Relaxed structures: Pnma YF3(010) on F-43m ZnS(110)

3 cells of YF3(010) on 4 of ZnS(110), with [101] along [1-10]; the film is strained by +1.1% and −2.6% in the plane and +1.0% along its normal. The learned potential PET-MAD placed the film on the substrate, for up to three pairs of terminations. DFT then relaxed up to 6 Å on each side of the interface, with the rest of the substrate held and the rest of the film rigid, and the same atoms of each slab alone.

The strained slab of Pnma YF3(010) alone (108 F and 36 Y atoms), relaxed in r2SCAN+rVV10:
144
Lattice="7.595 0 0 0 10.7409 0 0 0 33.6" pbc="T T F"
F 7.473 0.673 6.891
F 2.965 1.679 6.891
F 4.942 4.253 6.891
F 0.433 5.26 6.891
F 2.41 7.833 6.891
F 5.495 8.841 6.89
F 5.012 0.258 8.106
F 6.816 3.076 8.105
F 2.48 3.838 8.106
F 4.284 6.657 8.105
F 7.542 7.419 8.105
F 1.752 10.237 8.106
Y 1.162 1.935 8.161
Y 4.583 2.468 8.161
Y 6.225 5.516 8.161
Y 2.051 6.048 8.161
Y 3.692 9.097 8.161
Y 7.113 9.629 8.161
F 7.417 0.677 9.489
F 2.949 1.625 9.49
F 4.885 4.257 9.489
F 0.417 5.206 9.49
F 2.353 7.837 9.489
F 5.48 8.786 9.49
F 5.287 1.884 10.314
F 0.847 2.795 10.313
F 2.756 5.464 10.313
F 5.91 6.375 10.313
F 0.223 9.044 10.313
F 3.378 9.955 10.313
F 1.476 0.353 11.63
Y 3.62 1.066 11.625
Y 7.114 1.494 11.625
F 3.196 3.291 11.631
F 6.539 3.934 11.63
Y 1.088 4.647 11.625
Y 4.582 5.074 11.625
F 0.664 6.871 11.63
F 4.007 7.514 11.63
Y 6.151 8.227 11.625
Y 2.05 8.655 11.625
F 5.727 10.452 11.63
F 5.288 1.906 12.916
F 0.866 2.785 12.914
F 2.756 5.487 12.916
F 5.93 6.365 12.914
F 0.225 9.067 12.916
F 3.398 9.945 12.914
F 7.394 0.714 13.784
F 2.972 1.593 13.783
F 4.862 4.294 13.784
F 0.441 5.174 13.783
F 2.33 7.874 13.784
F 5.504 8.754 13.783
F 5.07 0.206 15.074
Y 1.144 2.017 15.075
Y 4.646 2.43 15.075
F 6.784 3.152 15.075
F 2.538 3.786 15.074
Y 6.208 5.598 15.075
Y 2.115 6.011 15.075
F 4.252 6.733 15.075
F 0.007 7.366 15.074
Y 3.676 9.178 15.075
Y 7.178 9.591 15.075
F 1.72 10.313 15.075
F 7.395 0.712 16.367
F 2.971 1.594 16.367
F 4.863 4.292 16.367
F 0.439 5.174 16.367
F 2.332 7.873 16.367
F 5.503 8.754 16.367
F 5.288 1.908 17.235
F 0.865 2.784 17.234
F 2.757 5.488 17.235
F 5.928 6.365 17.234
F 0.225 9.068 17.235
F 3.397 9.945 17.234
F 1.477 0.347 18.526
Y 3.614 1.067 18.525
Y 7.116 1.478 18.525
F 3.188 3.294 18.525
F 6.54 3.927 18.526
Y 1.082 4.648 18.525
Y 4.584 5.058 18.525
F 0.656 6.874 18.525
F 4.009 7.508 18.526
Y 6.145 8.228 18.525
Y 2.053 8.639 18.525
F 5.72 10.454 18.525
F 5.288 1.906 19.818
F 0.866 2.785 19.815
F 2.756 5.487 19.818
F 5.93 6.365 19.815
F 0.225 9.067 19.818
F 3.398 9.945 19.815
F 7.394 0.714 20.686
F 2.972 1.593 20.684
F 4.862 4.294 20.686
F 0.441 5.174 20.684
F 2.33 7.874 20.686
F 5.504 8.754 20.684
F 5.07 0.206 21.973
Y 1.143 2.011 21.984
Y 4.645 2.428 21.985
F 6.785 3.152 21.973
F 2.538 3.786 21.973
Y 6.206 5.591 21.984
Y 2.114 6.008 21.985
F 4.253 6.733 21.973
F 0.006 7.366 21.973
Y 3.674 9.171 21.984
Y 7.177 9.588 21.985
F 1.722 10.313 21.973
F 7.415 0.706 23.291
F 2.975 1.611 23.288
F 4.883 4.286 23.291
F 0.443 5.191 23.288
F 2.352 7.867 23.291
F 5.506 8.772 23.288
F 5.31 1.877 24.126
F 0.842 2.821 24.124
F 2.778 5.457 24.126
F 5.905 6.402 24.124
F 0.247 9.038 24.126
F 3.374 9.982 24.124
F 1.444 0.418 25.511
Y 3.669 1.033 25.454
Y 7.099 1.554 25.456
F 3.244 3.242 25.511
F 6.507 3.999 25.511
Y 1.138 4.613 25.454
Y 4.567 5.134 25.456
F 0.713 6.822 25.511
F 3.975 7.579 25.511
Y 6.201 8.193 25.454
Y 2.035 8.714 25.456
F 5.776 10.403 25.511
F 5.288 1.82 26.733
F 0.782 2.819 26.735
F 2.756 5.4 26.733
F 5.846 6.399 26.735
F 0.224 8.98 26.733
F 3.314 9.98 26.735
